Relaxed structures: P-62m TaN(11-20) on P42/mnm TiO2(100)

1 cell of TaN(11-20) on 2 of TiO2(100), with [0001] along [001]; the film is strained by +2.0% and +1.8% in the plane and −1.2% along its normal. The learned potential PET-MAD placed the film on the substrate, for up to three pairs of terminations. DFT then relaxed up to 6 Å on each side of the interface, with the rest of the substrate held and the rest of the film rigid, and the same atoms of each slab alone.

The strained slab of P-62m TaN(11-20) alone (15 N and 15 Ta atoms), relaxed in r2SCAN+rVV10:
30
Lattice="2.9574 0 0 0 9.175 0 0 0 25.6" pbc="T T F"
N 2.929 0.304 7.168
N 2.928 5.902 7.17
N 2.929 3.103 7.546
Ta 1.453 1.544 7.98
Ta 1.45 4.661 7.981
Ta 2.929 7.691 7.985
N 2.929 1.295 9.63
N 2.928 4.908 9.631
N 2.929 7.689 10.036
Ta 1.45 0.038 10.596
Ta 2.928 3.102 10.563
Ta 1.449 6.165 10.597
N 2.929 0.292 12.165
N 2.927 5.911 12.164
N 2.928 3.102 12.617
Ta 1.449 1.571 13.159
Ta 1.45 4.632 13.16
Ta 2.928 7.689 13.155
N 2.929 1.332 14.751
N 2.929 4.874 14.754
N 2.929 7.694 15.147
Ta 1.451 0.03 15.706
Ta 1.45 6.179 15.701
Ta 2.928 3.102 15.832
N 2.93 0.158 17.319
N 2.927 6.066 17.306
Ta 1.45 1.657 17.992
Ta 1.447 4.588 18.019
N 2.929 3.126 18.252
Ta 2.929 7.694 18.431
